Relaxed surfaces of Ca9Sc2O12 (Cmcm)

Miller indices refer to the conventional cell with roughly a = 3.3 Å, b = 11.0 Å, c = 33.6 Å. A slab's termination, or an adsorbate's site, needn't be the most stable one. Unless it was free, the lattice is the bulk crystal's, which may come from another functional.

A (001) slab (18 Ca, 24 O and 4 Sc atoms), relaxed in r2SCAN with the first 32 atoms held:
46
Lattice="3.28 0 0 1.64 5.5233 0 0 0 47.1117" pbc="T T F"
Ca 1.64 3.489 12.218
O 3.28 5.016 12.956
Ca 3.28 0.994 13.68
O 1.64 2.5 14.415
Ca 3.28 4.015 15.148
O 0 0 15.88
Ca 1.64 1.509 16.613
O 3.28 3.023 17.345
Ca 1.64 4.529 18.081
O 1.64 0.507 18.804
Ca 3.28 2.035 19.542
O 1.64 3.5 20.315
Ca 3.28 5.043 21.017
O 3.28 1.145 21.721
Sc 1.64 2.479 22.485
O 3.28 3.795 22.861
O 1.64 1.447 24.25
Ca 1.64 5.334 24.25
O 3.28 3.795 25.64
Sc 1.64 2.479 26.016
O 3.28 1.145 26.78
Ca 3.28 5.043 27.484
O 1.64 3.5 28.186
Ca 3.28 2.035 28.959
O 1.64 0.507 29.697
Ca 1.64 4.529 30.42
O 3.28 3.023 31.156
Ca 1.64 1.509 31.888
O 0 0 32.621
Ca 3.28 4.015 33.353
O 1.64 2.5 34.085
Ca 3.28 0.994 34.821
O 3.28 4.198 7.648
Ca 3.28 0.062 7.86
O 1.64 1.691 8.8
Sc 3.28 3.07 9.193
O 1.64 4.401 10.044
Ca 1.64 0.503 10.774
O 3.28 2.004 11.467
O 3.28 5.025 35.524
Ca 1.64 3.521 36.235
O 3.28 2.043 37.092
Ca 1.64 0.446 37.899
O 1.64 4.39 38.35
Sc 3.28 2.947 38.992
O 1.64 1.964 39.539

A (001) slab (36 Ca, 48 O and 8 Sc atoms), relaxed in r2SCAN:
92
Lattice="3.28 0 0 0 11.0466 0 0 0 48.5008" pbc="T T F"
O 1.64 9.897 7.533
Ca 0 0.155 7.801
O 1.64 1.822 8.812
O 0 7.476 8.892
Sc 1.64 8.616 8.987
Sc 0 2.976 9.573
O 0 10.075 10.029
O 1.64 4.275 10.084
Ca 0 6.089 10.56
Ca 1.64 0.415 10.752
O 0 2.073 11.372
O 1.64 7.461 11.518
Ca 0 8.963 12.117
Ca 1.64 3.552 12.314
O 1.64 10.548 12.92
O 0 4.975 12.997
Ca 1.64 6.517 13.646
Ca 0 0.956 13.706
O 1.64 2.474 14.409
O 0 8.018 14.412
Ca 1.64 9.506 15.118
Ca 0 4.009 15.18
O 1.64 5.498 15.902
O 0 11.034 15.862
Ca 1.64 1.486 16.621
Ca 0 7.017 16.601
O 1.64 8.532 17.337
O 0 2.999 17.352
Ca 1.64 4.514 18.091
Ca 0 10.03 18.071
O 1.64 0.488 18.799
O 0 6.012 18.81
Ca 0 2.014 19.546
Ca 1.64 7.54 19.538
O 1.64 3.479 20.32
O 0 9.006 20.309
Ca 0 5.026 21.021
Ca 1.64 10.546 21.013
O 0 1.124 21.723
O 1.64 6.651 21.72
Sc 1.64 2.46 22.486
Sc 0 7.982 22.484
O 0 3.775 22.864
O 1.64 9.299 22.859
O 0 6.95 24.249
Ca 0 10.837 24.245
O 1.64 1.426 24.252
Ca 1.64 5.314 24.256
O 0 3.776 25.642
O 1.64 9.298 25.637
Sc 1.64 2.459 26.017
Sc 0 7.983 26.014
O 0 1.128 26.781
O 1.64 6.647 26.778
Ca 0 5.022 27.488
Ca 1.64 10.549 27.48
O 1.64 3.483 28.192
O 0 9.002 28.18
Ca 0 2.017 28.963
Ca 1.64 7.538 28.955
O 1.64 0.489 29.691
O 0 6.011 29.702
Ca 1.64 4.506 30.43
Ca 0 10.038 30.409
O 1.64 8.522 31.149
O 0 3.008 31.163
Ca 1.64 1.494 31.9
Ca 0 7.009 31.88
O 1.64 5.511 32.639
O 0 11.021 32.599
Ca 1.64 9.532 33.321
Ca 0 3.983 33.383
O 1.64 2.494 34.089
O 0 7.997 34.092
Ca 1.64 6.479 34.795
Ca 0 0.993 34.855
O 1.64 10.499 35.504
O 0 5.025 35.581
Ca 0 9.075 36.187
Ca 1.64 3.44 36.384
O 0 1.937 36.983
O 1.64 7.596 37.129
Ca 0 5.939 37.749
Ca 1.64 0.566 37.94
O 0 9.799 38.417
O 1.64 4.552 38.472
Sc 1.64 8.499 38.928
Sc 0 3.092 39.514
O 1.64 1.952 39.608
O 0 7.345 39.689
Ca 1.64 5.678 40.7
O 0 4.374 40.968

A (111) slab (72 Ca, 96 O and 16 Sc atoms), relaxed in r2SCAN with the first 93 atoms held:
184
Lattice="5.7617 0 0 0.9336 33.6282 0 0 0 29.8272" pbc="T T F"
O 4.828 33.04 11.783
Sc 0.976 9.584 11.868
O 3.875 19.151 11.913
O 1.006 28.571 11.942
Ca 5.781 30.823 11.859
Sc 1.985 26.383 12.028
Ca 5.807 15.457 12.142
O 2.975 24.598 12.156
O 1.955 11.718 12.36
Ca 4.821 21.328 12.399
Ca 3.713 7.751 12.512
O 0.996 17.618 12.629
Ca 0.083 3.004 12.702
O 4.992 5.197 12.654
O 1.031 0.79 12.777
Ca 2.941 13.915 12.861
O 6.018 23.131 12.926
O 3.875 29.996 12.931
Ca 2.915 32.204 12.852
Ca 4.821 27.766 13.004
O 4.992 10.233 13.127
Ca 1.944 19.779 13.114
O 6.018 25.897 13.185
O 3.894 16.079 13.348
O 1.771 6.261 13.511
Ca 5.845 12.379 13.583
O 2.796 21.925 13.57
Ca 2.967 4.392 13.693
O 3.914 2.163 13.766
O 1.771 9.028 13.771
Ca 4.847 18.243 13.836
Ca 5.807 33.582 13.844
O 0.996 31.368 13.92
O 2.796 26.961 14.043
Ca 1.944 29.155 13.995
O 1.031 14.54 14.068
Ca 4.076 24.408 14.185
Ca 2.967 10.831 14.297
O 5.834 20.441 14.336
O 4.814 7.56 14.541
Ca 1.981 16.702 14.555
Sc 5.804 5.775 14.668
Ca 2.008 1.335 14.838
O 1.021 3.587 14.755
O 3.914 13.008 14.784
Sc 1.051 22.574 14.829
O 3.894 32.746 14.914
Sc 5.804 9.29 14.999
O 2.941 18.857 15.043
Ca 4.847 30.529 14.99
O 5.834 28.277 15.072
Sc 1.051 26.089 15.159
Ca 4.874 15.163 15.273
O 2.041 24.304 15.286
O 1.021 11.424 15.491
Ca 3.888 21.034 15.53
Ca 2.779 7.457 15.642
Ca 4.911 2.71 15.833
O 4.059 4.903 15.784
O 5.824 17.324 15.759
O 0.097 0.496 15.907
Ca 2.008 13.621 15.991
Ca 1.981 31.91 15.983
O 5.084 22.837 16.056
Ca 3.888 27.472 16.135
O 2.941 29.702 16.062
Ca 1.01 19.485 16.245
O 4.059 9.939 16.257
O 5.084 25.603 16.316
O 2.961 15.785 16.479
O 0.837 5.967 16.642
Ca 4.911 12.085 16.713
O 1.863 21.631 16.7
Ca 2.034 4.098 16.823
O 2.98 1.869 16.896
O 0.837 8.734 16.902
Ca 3.914 17.949 16.966
Ca 4.874 33.288 16.975
Ca 1.01 28.861 17.125
O 5.824 31.074 17.05
O 5.859 14.246 17.199
O 1.863 26.667 17.173
Ca 3.143 24.114 17.315
Ca 2.034 10.537 17.428
O 4.9 20.147 17.467
O 3.881 7.266 17.671
Ca 1.048 16.408 17.685
Sc 4.87 5.481 17.799
O 5.849 3.293 17.885
O 2.98 12.714 17.915
Ca 1.074 1.041 17.968
Sc 5.879 22.28 17.959
O 2.961 32.452 18.044
O 3.867 9.527 7.973
Ca 4.822 11.496 8.084
O 1.301 8.024 8.33
Ca 3.71 1.968 8.523
O 2.776 4.243 8.524
O 5.723 13.639 8.531
Ca 6.394 31.422 8.625
O 5.566 33.398 8.607
Sc 1.863 6.202 8.797
Sc 2.226 9.757 8.98
Ca 0.873 15.841 8.982
Ca 5.064 8.25 9.313
O 2.994 11.905 9.266
O 1.82 17.978 9.518
O 1.998 1.146 9.63
Ca 1.058 3.332 9.616
O 0.229 5.485 9.666
Ca 3.947 14.185 9.714
O 4.837 30.327 9.665
Ca 3.815 32.637 9.766
O 6.027 10.465 9.936
Ca 2.737 20.14 10.018
Ca 5.585 27.811 10.02
O 4.895 16.331 10.203
Ca 1.09 12.697 10.303
O 4.827 2.444 10.439
O 0.808 25.986 10.391
Ca 3.97 4.695 10.513
O 2.703 6.491 10.545
O 1.866 31.637 10.475
Ca 0.037 0.34 10.604
Ca 5.812 18.506 10.733
O 3.55 22.14 10.68
O 2.777 9.266 10.837
O 1.977 14.866 10.763
Ca 2.926 29.456 10.914
O 3.698 27.398 11.026
Ca 3.945 11.152 11.239
O 1.035 20.73 11.231
Ca 2.942 17.015 11.29
Ca 5.062 24.637 11.318
O 5.776 7.857 11.439
O 1.973 3.781 11.613
O 4.855 13.299 11.613
Ca 2.942 1.663 11.749
Sc 0.933 6.094 11.684
Sc 2.097 22.752 11.879
Sc 4.77 9.094 17.981
O 1.999 18.536 18.16
Sc 5.916 25.842 18.2
O 4.873 28.059 18.223
O 1.07 23.988 18.349
Ca 3.857 30.215 18.276
Ca 1.867 7.014 18.606
O 5.831 11.141 18.569
Ca 3.914 14.859 18.568
Ca 2.894 20.729 18.619
O 3.117 4.593 18.725
O 4.096 22.573 18.948
O 4.866 0.195 18.972
Ca 3.983 2.378 18.954
O 4.873 16.973 19.027
O 3.335 9.751 19.141
Ca 1.053 13.372 19.116
Ca 1 31.559 19.119
O 4.138 25.341 19.241
O 1.868 29.417 19.171
O 0.262 5.799 19.422
Ca 5.751 19.171 19.52
Ca 2.91 27.276 19.477
O 1.952 15.512 19.608
Ca 1.297 3.875 19.839
Ca 4.142 11.732 19.824
O 0.833 21.324 19.827
O 2.141 1.674 19.925
Ca 2.91 17.712 20.115
O 0.923 26.293 20.122
O 4.917 30.966 20.14
Ca 4.049 33.071 20.091
O 5.029 13.864 20.299
Ca 5.725 28.703 20.403
O 3.824 19.871 20.538
Ca 1.876 23.763 20.474
Sc 4.682 22.129 20.828
Ca 5.992 16.056 20.852
Sc 5.049 25.603 21.01
O 1.105 18.184 21.265
O 4.229 27.326 21.329
O 5.656 23.718 21.491
Ca 2.023 20.421 21.722
O 3.007 22.339 21.766
